Relaxed structures from a DFT study of an ordered monolayer of the alcohol C12H26O (R-OH → RO* + H*, R = dodecyl, H* on a surface anion) on bare Cu2O(111)

They can include metastable forms, forms that only their symmetry keeps from distorting, and reference structures, such as a clean host or a free molecule. Many lattices were held, and may come from another functional. Learned potentials proposed many of the starting structures, and made any amorphous part.

A slab (36 C, 32 Cu, 78 H and 19 O atoms), relaxed in rev-vdW-DF2 with the first 24 atoms held:
165
Lattice="0 10.3618 0 -5.9824 0 0 0 0 42" pbc="T T F"
O -2.482 1.739 1
O -5.474 6.92 1
Cu -1.04 2.603 1.627
Cu -4.031 7.784 1.627
Cu -2.604 0.077 1.687
Cu -3.858 2.662 1.716
Cu -5.595 5.258 1.687
Cu -0.867 7.843 1.716
O -5.477 3.472 2.111
O -2.486 8.653 2.111
Cu -2.011 4.684 2.224
Cu -5.002 9.865 2.224
O -0.15 0.395 3.472
O -3.141 5.576 3.472
Cu -5.933 3.676 3.914
Cu -2.941 8.857 3.914
Cu -4.649 1.229 4.211
Cu -1.657 1.218 4.158
Cu -4.649 6.399 4.158
Cu -1.658 6.41 4.211
Cu -3.211 3.872 4.253
Cu -0.219 9.053 4.253
O -3.14 2.11 4.836
O -0.149 7.291 4.836
O -0.23 3.838 5.778
O -3.233 9.023 5.772
Cu -0.224 2.12 6.539
Cu -4.719 4.699 6.531
Cu -1.712 4.708 6.537
Cu -3.22 7.305 6.538
Cu -4.716 9.892 6.526
Cu -1.74 9.881 6.53
Cu -3.178 2.165 6.667
Cu -0.186 7.231 6.683
O -0.237 0.381 7.263
O -3.218 5.568 7.26
O -3.208 2.249 8.502
O -0.228 7.232 8.536
Cu -1.796 8.197 8.797
Cu -3.192 0.431 8.876
Cu -4.675 8.212 8.898
Cu -1.645 3.128 8.973
Cu -4.76 3.162 8.96
Cu -0.186 0.708 9.103
Cu -0.231 5.467 9.125
Cu -3.322 5.606 9.132
O -3.213 9.1 9.578
O -0.217 3.804 9.932
H -0.156 2.26 10.873
O -0.118 1.258 10.992
H -2.933 8.612 11.008
O -3.469 5.72 11.051
H -4.01 1.251 11.219
H -3.217 6.661 11.392
H -0.808 8.709 11.429
H -1.72 4.681 11.547
H -3.243 3.759 11.626
C -4.91 0.907 11.766
H -4.883 10.168 11.784
C -2.776 4.73 11.867
O -2.756 8.087 11.875
H -0.955 7.026 11.983
C -1.337 8.055 12.149
H -5.03 2.59 13.113
C -4.94 1.488 13.168
H -2.783 1.477 13.373
C -2.868 5.063 13.354
H -2.916 6.16 13.474
H -4.887 8.5 13.534
H -0.734 4.888 13.595
C -1.089 8.487 13.585
H -5.834 1.118 13.705
H -1.227 9.581 13.666
H -3.806 4.669 13.789
C -3.665 1.096 13.927
H -3.567 10.356 13.918
H -1.614 3.431 14.068
C -1.648 4.537 14.116
H -5.599 6.98 14.072
C -5.709 8.08 14.144
H -1.88 8.033 14.21
C -3.614 1.594 15.373
H -3.693 2.698 15.392
H -1.456 1.531 15.549
C -1.593 4.993 15.573
H -1.679 6.096 15.612
C -5.561 8.512 15.604
H -5.419 4.945 15.713
H -3.401 8.452 15.706
H -5.639 9.615 15.669
H -4.498 1.217 15.924
H -2.266 0.051 16.072
C -2.34 1.155 16.103
H -2.47 4.602 16.125
H -4.189 6.954 16.216
H -0.438 8.118 16.182
H -0.224 3.461 16.263
C -0.308 4.565 16.283
C -4.266 8.057 16.272
C -2.256 1.623 17.557
H -2.329 2.726 17.598
H -0.097 1.545 17.7
C -0.216 5.055 17.728
H -0.298 6.159 17.747
C -4.165 8.504 17.73
H -4.244 9.607 17.78
H -4.04 5.01 17.86
H -2.008 8.435 17.854
H -3.134 1.242 18.116
H -0.906 0.066 18.228
C -0.975 1.17 18.263
H -1.087 4.678 18.299
H -5.038 8.115 18.292
H -4.826 3.523 18.402
C -4.91 4.627 18.43
H -2.806 6.95 18.382
C -2.88 8.054 18.421
C -0.876 1.638 19.716
H -4.699 1.571 19.844
H -0.95 2.742 19.753
C -4.816 5.106 19.878
H -4.894 6.21 19.907
C -2.78 8.52 19.874
H -2.857 9.624 19.911
H -2.659 5.049 20.008
H -0.623 8.454 19.99
H -1.748 1.258 20.283
H -5.496 0.089 20.38
C -5.571 1.193 20.414
H -5.689 4.727 20.445
H -3.651 8.137 20.44
H -3.452 3.563 20.54
H -1.417 6.97 20.524
C -3.53 4.666 20.577
C -1.492 8.074 20.564
C -5.463 1.667 21.864
H -5.553 2.769 21.897
H -3.307 1.641 21.959
C -3.425 5.135 22.028
C -1.375 8.539 22.015
H -1.271 5.093 22.136
H -3.504 6.238 22.064
H -5.202 8.496 22.085
H -1.458 9.642 22.055
H -0.34 1.278 22.446
H -4.065 0.146 22.511
C -4.159 1.247 22.544
H -4.293 4.753 22.602
H -5.966 7.004 22.635
H -2.233 8.151 22.599
H -2.043 3.596 22.664
C -2.129 4.697 22.712
C -0.067 8.105 22.679
C -4.053 1.732 23.989
H -4.147 2.829 24.045
C -5.918 8.575 24.127
C -2.028 5.161 24.163
H -2.112 6.258 24.234
H -0.017 9.672 24.195
H -3.089 1.454 24.444
H -4.853 1.302 24.613
H -1.069 4.868 24.62
H -4.949 8.282 24.562
H -2.836 4.729 24.776
H -0.729 8.145 24.76

A slab (36 C, 32 Cu, 78 H and 19 O atoms), relaxed in rev-vdW-DF2 with the first 24 atoms held:
165
Lattice="0 10.3618 0 -5.9824 0 0 0 0 42" pbc="T T F"
O -2.482 1.739 1
O -5.474 6.92 1
Cu -1.04 2.603 1.627
Cu -4.031 7.784 1.627
Cu -2.604 0.077 1.687
Cu -3.858 2.662 1.716
Cu -5.595 5.258 1.687
Cu -0.867 7.843 1.716
O -5.477 3.472 2.111
O -2.486 8.653 2.111
Cu -2.011 4.684 2.224
Cu -5.002 9.865 2.224
O -0.15 0.395 3.472
O -3.141 5.576 3.472
Cu -5.933 3.676 3.914
Cu -2.941 8.857 3.914
Cu -4.649 1.229 4.211
Cu -1.657 1.218 4.158
Cu -4.649 6.399 4.158
Cu -1.658 6.41 4.211
Cu -3.211 3.872 4.253
Cu -0.219 9.053 4.253
O -3.14 2.11 4.836
O -0.149 7.291 4.836
O -0.257 3.814 5.77
O -3.212 9.033 5.777
Cu -4.747 4.682 6.514
Cu -1.733 4.695 6.512
Cu -3.212 7.316 6.534
Cu -4.701 9.88 6.547
Cu -1.712 9.874 6.539
Cu -0.242 2.108 6.555
Cu -3.22 2.064 6.675
Cu -0.168 7.295 6.678
O -3.239 5.564 7.205
O -0.215 0.38 7.286
O -3.332 2.052 8.517
O -0.182 7.299 8.524
Cu -4.907 2.992 8.835
Cu -0.251 5.479 8.889
Cu -1.815 8.129 8.905
Cu -3.301 0.257 8.993
Cu -1.789 2.96 8.991
Cu -4.588 8.179 9.024
Cu -0.444 0.161 9.13
Cu -3.362 5.588 9.063
O -0.337 3.825 9.698
O -3.15 8.999 9.861
H -1.766 9.676 10.903
O -3.475 5.668 10.976
O -0.901 10.175 11.014
H -4.518 1.983 11.088
H -5.665 3.849 11.147
H -1.593 6.47 11.163
H -4.034 4.903 11.379
H -5.957 8.357 11.537
H -1.712 4.757 11.623
H -4.943 9.812 11.569
C -2.218 5.735 11.699
C -5.937 9.422 11.839
O -5.027 3.819 11.947
C -4.658 2.431 12.094
H -2.565 2.822 12.433
H -5.5 1.902 12.578
H -3.1 1.19 12.821
C -3.39 2.256 12.907
C -2.408 6.13 13.152
H -2.659 7.204 13.227
C -0.213 9.595 13.328
H -0.379 0.304 13.54
H -0.269 6.301 13.464
H -3.265 5.573 13.574
H -1.135 9.063 13.631
H -4.069 9.521 13.703
H -0.927 4.714 13.814
C -1.136 5.794 13.931
H -4.897 7.994 14.018
C -4.993 9.089 14.138
C -3.512 2.62 14.389
H -3.662 3.709 14.507
H -1.375 2.59 14.739
H -4.422 2.143 14.805
H -2.196 1.065 15.093
C -2.293 2.164 15.191
C -1.186 6.134 15.417
H -1.255 7.23 15.557
C -5.037 9.439 15.627
H -5.101 0.176 15.744
H -5.029 5.967 15.681
H -2.11 5.714 15.863
H -2.896 9.287 15.887
H -5.92 4.486 16.036
H -5.959 9.029 16.084
C -5.952 5.587 16.162
H -3.777 7.81 16.289
C -3.815 8.912 16.381
C -2.336 2.526 16.675
H -2.351 3.626 16.793
H -0.209 2.278 16.988
H -3.286 2.161 17.116
H -1.167 0.836 17.345
C -1.157 1.939 17.453
C -5.923 5.925 17.65
H -5.908 7.024 17.782
H -3.793 5.634 17.883
C -3.775 9.294 17.862
H -3.752 0.035 17.961
H -0.881 5.578 18.124
H -1.642 9.011 18.103
H -4.761 4.203 18.251
C -4.731 5.304 18.375
H -4.712 8.965 18.354
H -2.609 7.585 18.493
C -2.58 8.687 18.599
C -1.144 2.299 18.937
H -1.108 3.399 19.052
H -5.004 1.983 19.224
H -2.099 1.978 19.401
H -0.017 0.567 19.581
C -5.958 1.668 19.694
C -4.67 5.646 19.862
H -4.616 6.744 19.987
H -2.547 5.308 20.097
C -2.513 9.048 20.083
H -2.454 10.148 20.196
H -5.616 5.334 20.347
H -0.389 8.702 20.312
H -3.546 3.893 20.44
C -3.493 4.99 20.58
H -3.457 8.744 20.577
H -1.393 7.296 20.676
C -1.334 8.395 20.803
C -5.929 2.024 21.179
H -5.887 3.124 21.293
H -3.808 1.713 21.476
H -0.901 1.709 21.647
H -4.799 0.29 21.815
C -4.763 1.391 21.937
C -3.431 5.306 22.073
H -3.369 6.402 22.219
H -1.311 4.972 22.316
C -1.256 8.725 22.294
H -1.189 9.822 22.427
H -5.117 8.374 22.511
H -2.304 3.542 22.598
H -4.379 4.991 22.554
C -2.257 4.631 22.781
H -0.136 6.96 22.842
H -2.199 8.419 22.788
C -0.076 8.053 22.998
C -4.746 1.734 23.427
H -4.723 2.834 23.547
H -2.605 1.461 23.752
H -5.695 1.4 23.887
H -3.577 0.011 24.082
C -3.564 1.11 24.169
C -2.221 4.9 24.283
H -2.165 5.982 24.491
C -0.012 8.357 24.493
H -5.91 9.441 24.676
H -1.351 4.422 24.762
H -3.129 4.514 24.776
H -5.131 7.867 24.971
H -0.921 8.007 25.008
H -3.574 1.362 25.24

A slab (36 C, 32 Cu, 78 H and 19 O atoms), relaxed in rev-vdW-DF2 with the first 24 atoms held:
165
Lattice="0 10.3618 0 -5.9824 0 0 0 0 42" pbc="T T F"
O -2.482 1.739 1
O -5.474 6.92 1
Cu -1.04 2.603 1.627
Cu -4.031 7.784 1.627
Cu -2.604 0.077 1.687
Cu -3.858 2.662 1.716
Cu -5.595 5.258 1.687
Cu -0.867 7.843 1.716
O -5.477 3.472 2.111
O -2.486 8.653 2.111
Cu -2.011 4.684 2.224
Cu -5.002 9.865 2.224
O -0.15 0.395 3.472
O -3.141 5.576 3.472
Cu -5.933 3.676 3.914
Cu -2.941 8.857 3.914
Cu -4.649 1.229 4.211
Cu -1.657 1.218 4.158
Cu -4.649 6.399 4.158
Cu -1.658 6.41 4.211
Cu -3.211 3.872 4.253
Cu -0.219 9.053 4.253
O -3.14 2.11 4.836
O -0.149 7.291 4.836
O -0.233 3.829 5.777
O -3.244 9.022 5.769
Cu -0.224 2.118 6.543
Cu -4.72 4.687 6.52
Cu -1.72 4.689 6.532
Cu -3.241 7.303 6.517
Cu -4.729 9.884 6.514
Cu -1.753 9.873 6.539
Cu -3.154 2.094 6.682
Cu -0.26 7.259 6.671
O -0.242 0.377 7.245
O -3.222 5.569 7.233
O -3.168 2.092 8.531
O -0.398 7.231 8.509
Cu -4.791 2.932 8.922
Cu -1.984 8.117 8.868
Cu -3.29 0.289 8.96
Cu -1.586 2.967 9.015
Cu -0.368 5.43 8.954
Cu -4.835 8.117 9.016
Cu -0.218 0.467 9.108
Cu -3.505 5.473 9.076
O -3.381 8.974 9.723
O -0.16 3.822 9.841
H -4.866 4.653 10.808
O -0.406 0.363 10.993
O -3.996 5.142 10.952
H -2.686 8.919 11.109
H -3.125 3.264 11.3
H -0.996 9.964 11.362
H -2.072 4.681 11.504
H -1.504 6.992 11.644
H -5.726 2.175 11.706
C -3.082 4.292 11.71
O -2.039 9.001 11.903
C -5.855 1.147 12.085
H -3.677 0.998 12.174
H -4.538 9.844 12.363
C -1.715 7.719 12.455
C -4.566 0.545 12.652
H -5.58 7.984 12.777
H -0.654 1.168 12.867
H -2.592 7.345 13.023
C -3.368 4.303 13.199
H -4.365 3.867 13.406
C -0.518 7.877 13.381
H -2.328 2.453 13.606
H -1.287 3.874 13.566
H -3.388 5.346 13.561
C -2.273 3.511 13.918
H -0.145 5.791 13.874
H -0.654 8.826 13.933
C -4.476 0.647 14.179
H -2.342 0.315 14.363
C -0.349 6.747 14.393
H -3.309 9.21 14.401
H -4.446 1.706 14.498
H -5.408 0.233 14.615
C -3.283 10.254 14.765
H -1.301 6.607 14.944
H -4.25 7.117 14.861
C -2.303 3.591 15.442
C -5.217 7.043 15.397
H -1.147 1.789 15.746
H -0.183 3.263 15.659
H -3.256 3.177 15.827
H -2.278 4.652 15.758
H -5.394 8.043 15.838
C -1.124 2.847 16.068
H -4.909 5.015 16.096
C -3.237 10.255 16.292
C -5.096 6.019 16.522
H -2.041 8.461 16.487
H -1.099 9.956 16.454
H -3.232 0.934 16.668
H -4.166 9.799 16.688
C -2.029 9.505 16.856
H -3.023 6.422 16.993
H -0.083 5.949 17.055
C -3.994 6.362 17.524
C -1.074 2.909 17.592
H -4.924 2.605 17.742
H -5.868 1.119 17.835
H -1.051 3.967 17.919
H -4.178 7.373 17.933
H -2.006 2.48 18.013
C -5.85 2.173 18.17
H -3.703 4.351 18.266
C -1.968 9.506 18.384
H -5.807 9.245 18.544
H -0.741 7.734 18.603
H -1.978 0.189 18.749
C -3.877 5.364 18.674
H -2.888 9.039 18.788
C -0.746 8.785 18.953
H -1.797 5.753 19.125
H -4.844 5.315 19.212
C -5.768 2.218 19.695
C -2.765 5.707 19.664
H -3.634 1.911 19.808
H -4.578 0.425 19.899
H -5.741 3.272 20.033
H -0.711 1.784 20.125
H -2.936 6.721 20.069
C -4.553 1.475 20.246
H -2.486 3.696 20.411
C -0.692 8.816 20.481
H -5.443 7.055 20.749
H -4.532 8.568 20.665
C -2.651 4.712 20.817
H -0.708 9.868 20.823
H -1.612 8.355 20.888
C -5.455 8.113 21.076
H -0.566 5.065 21.271
H -3.619 4.671 21.356
C -4.444 1.502 21.77
C -1.536 5.047 21.806
H -2.309 1.209 21.853
H -3.24 10.077 21.898
H -4.409 2.55 22.122
H -5.361 1.065 22.214
H -1.688 6.07 22.196
C -3.218 0.749 22.286
H -1.288 3.047 22.58
C -5.412 8.173 22.604
H -3.251 7.985 22.845
H -4.127 6.437 22.9
H -5.452 9.229 22.926
C -1.447 4.067 22.975
H -0.342 7.699 23.011
C -4.176 7.498 23.196
H -2.421 4.044 23.501
H -5.334 4.412 23.47
C -3.105 0.727 23.809
C -0.337 4.408 23.967
H -2.205 0.184 24.141
H -3.052 1.748 24.219
H -3.98 0.233 24.264
H -4.176 7.537 24.297
H -0.489 5.406 24.409
H -0.29 3.678 24.79

A slab (32 Cu and 16 O atoms), relaxed in rev-vdW-DF2 with the first 24 atoms held:
48
Lattice="0 10.3618 0 -5.9824 0 0 0 0 42" pbc="T T F"
O -2.482 1.739 1
O -5.474 6.92 1
Cu -1.04 2.603 1.627
Cu -4.031 7.784 1.627
Cu -2.604 0.077 1.687
Cu -3.858 2.662 1.716
Cu -5.595 5.258 1.687
Cu -0.867 7.843 1.716
O -5.477 3.472 2.111
O -2.486 8.653 2.111
Cu -2.011 4.684 2.224
Cu -5.002 9.865 2.224
O -0.15 0.395 3.472
O -3.141 5.576 3.472
Cu -5.933 3.676 3.914
Cu -2.941 8.857 3.914
Cu -4.649 1.229 4.211
Cu -1.657 1.218 4.158
Cu -4.649 6.399 4.158
Cu -1.658 6.41 4.211
Cu -3.211 3.872 4.253
Cu -0.219 9.053 4.253
O -3.14 2.11 4.836
O -0.149 7.291 4.836
O -3.33 9.049 5.746
O -0.146 3.841 5.779
Cu -0.254 2.08 6.405
Cu -3.194 7.289 6.371
Cu -4.613 4.699 6.461
Cu -1.598 4.745 6.518
Cu -4.832 9.894 6.463
Cu -1.871 9.93 6.509
Cu -3.063 2.234 6.698
Cu -0.368 7.416 6.691
O -0.346 0.37 7.201
O -3.124 5.577 7.163
O -0.644 7.606 8.546
O -2.927 2.428 8.563
Cu -3.85 6.463 8.689
Cu -5.723 1.272 8.775
Cu -3.318 0.671 9.044
Cu -1.325 3.256 9.042
Cu -0.252 5.856 9.046
Cu -2.251 8.425 9.023
Cu -4.468 3.345 9.083
Cu -5.093 8.525 9.09
O -3.63 9.384 9.744
O -5.922 4.212 9.752

A slab (12 C, 16 Cu, 26 H and 9 O atoms), relaxed in rev-vdW-DF2 with the first 12 atoms held:
63
Lattice="2.9912 -5.1809 0 2.9912 5.1809 0 0 0 42" pbc="T T F"
O 3.5 1.739 1
Cu 1.951 -2.578 1.627
Cu 3.378 0.077 1.687
Cu 2.124 2.662 1.716
O 3.496 -1.709 2.111
Cu 0.98 -0.497 2.224
O 2.842 -4.786 3.472
Cu 3.041 -1.505 3.914
Cu 1.334 1.229 4.211
Cu 4.325 1.218 4.158
Cu 2.772 3.872 4.253
O 2.842 2.11 4.836
O 2.756 -1.349 5.772
Cu 2.762 -3.06 6.535
Cu 1.274 -0.488 6.523
Cu 4.251 -0.49 6.522
Cu 2.78 2.089 6.681
O 5.758 0.383 7.234
O 2.698 2.07 8.528
Cu 4.074 -2.269 8.919
Cu 2.618 0.245 8.908
Cu 5.481 0.24 9.072
Cu 4.251 2.969 9.054
O 2.719 -1.373 9.81
H 4.066 -0.621 10.778
O 4.871 -0.029 10.903
H 1.428 0.685 11.331
H 3.231 3.703 11.612
C 2.764 4.649 11.949
C 0.823 0.519 12.244
H 3.308 -3.704 12.471
H 5.131 -0.734 12.838
H 3.439 1.332 12.888
H 2.238 -0.846 13.15
C 1.73 0.105 13.404
C 2.775 1.164 13.759
H 2.264 2.13 13.946
H 1.111 -0.107 14.299
H 2.348 -3.184 14.488
H 4.103 -0.185 14.816
C 3.609 0.792 14.986
C 4.666 1.834 15.353
H 4.172 2.809 15.535
H 2.935 0.637 15.852
H 4.248 -2.544 16.083
H 2.993 -4.71 16.398
C 2.505 -3.731 16.578
C 3.57 -2.697 16.947
H 3.084 -1.717 17.124
H 4.821 1.294 17.442
H 3.141 3.293 17.686
H 1.891 1.118 17.993
C 1.404 2.096 18.175
C 2.467 3.129 18.55
H 4.971 -1.076 18.741
H 3.717 -3.241 19.036
H 2.065 -1.244 19.286
H 3.781 1.755 19.581
C 3.3 2.734 19.771
C 1.372 -1.409 20.129
H 0.911 -0.437 20.369
H 2.627 2.577 20.634
H 1.971 -1.721 20.999

A slab (12 C, 16 Cu, 26 H and 9 O atoms), relaxed in rev-vdW-DF2 with the first 12 atoms held:
63
Lattice="2.9912 -5.1809 0 2.9912 5.1809 0 0 0 42" pbc="T T F"
O 3.5 1.739 1
Cu 1.951 -2.578 1.627
Cu 3.378 0.077 1.687
Cu 2.124 2.662 1.716
O 3.496 -1.709 2.111
Cu 0.98 -0.497 2.224
O 2.842 -4.786 3.472
Cu 3.041 -1.505 3.914
Cu 1.334 1.229 4.211
Cu 4.325 1.218 4.158
Cu 2.772 3.872 4.253
O 2.842 2.11 4.836
O 2.756 -1.349 5.771
Cu 2.763 -3.061 6.528
Cu 1.276 -0.488 6.526
Cu 4.25 -0.489 6.516
Cu 2.773 2.094 6.68
O 5.756 0.384 7.226
O 2.698 2.078 8.526
Cu 4.08 -2.265 8.945
Cu 2.612 0.244 8.893
Cu 1.271 -2.193 9.021
Cu 5.48 0.298 9.066
O 2.721 -1.365 9.818
H 4.067 -0.513 10.804
O 4.933 -0.015 10.903
H 2.997 1.933 11.239
H 2.464 -3.315 11.58
C 4.831 1.026 11.926
C 3.397 1.466 12.159
H 2.769 0.575 12.362
H 4.369 -1.882 12.807
H 5.269 0.611 12.852
H 3.864 3.367 13.079
C 3.298 2.448 13.327
C 1.857 2.816 13.68
H 1.28 1.889 13.868
H 3.788 2.012 14.22
H 2.852 -0.545 14.372
H 5.357 -0.543 14.738
C 4.746 -1.453 14.902
C 3.314 -1.044 15.247
H 2.706 -1.953 15.428
H 2.209 3.22 15.775
H 1.332 0.797 15.95
H 3.834 0.785 16.279
C 3.225 -0.122 16.462
C 1.797 0.289 16.819
H 1.187 -0.619 16.997
H 3.69 -0.623 17.334
H 2.807 -3.07 17.539
H 2.325 2.112 17.859
C 1.717 1.204 18.041
C 3.282 -3.567 18.408
H 2.678 -4.475 18.603
H 2.187 0.698 18.907
H 1.291 -1.719 19.128
H 3.816 -1.737 19.43
C 3.207 -2.641 19.623
C 1.775 -2.234 19.974
H 4.152 2.064 20.215
H 3.675 -3.141 20.49
H 1.744 -1.557 20.842

A slab (12 C, 16 Cu, 26 H and 9 O atoms), relaxed in rev-vdW-DF2 with the first 12 atoms held:
63
Lattice="2.9912 -5.1809 0 2.9912 5.1809 0 0 0 42" pbc="T T F"
O 3.5 1.739 1
Cu 1.951 -2.578 1.627
Cu 3.378 0.077 1.687
Cu 2.124 2.662 1.716
O 3.496 -1.709 2.111
Cu 0.98 -0.497 2.224
O 2.842 -4.786 3.472
Cu 3.041 -1.505 3.914
Cu 1.334 1.229 4.211
Cu 4.325 1.218 4.158
Cu 2.772 3.872 4.253
O 2.842 2.11 4.836
O 2.771 -1.35 5.776
Cu 2.789 -3.063 6.541
Cu 1.285 -0.478 6.526
Cu 4.265 -0.498 6.537
Cu 2.826 2.099 6.677
O 2.77 -4.798 7.256
O 2.834 2.096 8.521
Cu 1.454 -2.248 8.916
Cu 2.923 0.273 8.894
Cu 4.268 -2.165 8.997
Cu 3.039 -4.904 9.105
O 2.813 -1.345 9.784
H 1.491 -0.586 10.74
O 0.673 -0.034 10.943
H 1.597 1.847 11.153
H 2.114 -3.218 11.724
C 1.086 1.092 11.783
C 2.882 -3.476 12.478
H 3.645 -1.458 12.498
H 1.812 0.702 12.514
H 2.435 -4.216 13.169
C 3.319 -2.217 13.235
H 1.345 -1.368 13.543
H 4.21 -2.451 13.851
C 2.241 -1.627 14.144
H 3.106 0.36 14.177
H 1.906 -2.394 14.87
C 2.739 -0.394 14.902
H 0.789 0.499 15.226
H 3.624 -0.676 15.505
H 2.513 2.254 15.738
C 1.696 0.251 15.814
C 2.214 1.513 16.506
H 1.37 -0.483 16.577
H 3.264 -2.795 16.909
H 3.139 1.268 17.064
H 4.992 -1.018 17.346
C 4.197 -3.027 17.461
C 4.721 -1.755 18.128
H 0.922 1.419 18.239
H 2.776 -0.91 18.566
H 2.671 3.197 18.667
H 4.489 0.899 18.927
C 3.726 -1.116 19.098
C 4.241 0.179 19.73
H 3.475 -1.841 19.898
H 2.287 1.032 20.193
H 5.192 -0.027 20.256
C 3.242 0.813 20.699
H 3.625 1.757 21.117
H 3.024 0.136 21.541

A slab (16 Cu and 8 O atoms), relaxed in rev-vdW-DF2 with the first 12 atoms held:
24
Lattice="2.9912 -5.1809 0 2.9912 5.1809 0 0 0 42" pbc="T T F"
O 3.5 1.739 1
Cu 1.951 -2.578 1.627
Cu 3.378 0.077 1.687
Cu 2.124 2.662 1.716
O 3.496 -1.709 2.111
Cu 0.98 -0.497 2.224
O 2.842 -4.786 3.472
Cu 3.041 -1.505 3.914
Cu 1.334 1.229 4.211
Cu 4.325 1.218 4.158
Cu 2.772 3.872 4.253
O 2.842 2.11 4.836
O 2.718 -1.301 5.753
Cu 2.718 -3.031 6.45
Cu 4.263 -0.45 6.388
Cu 1.235 -0.445 6.492
Cu 2.588 2.22 6.69
O 2.741 -4.748 7.179
O 2.191 2.419 8.524
Cu 4.548 0.787 8.628
Cu 3.674 -1.775 9.019
Cu 3.794 3.212 9.04
Cu 2.201 0.652 9.099
O 2.186 -1.034 9.768
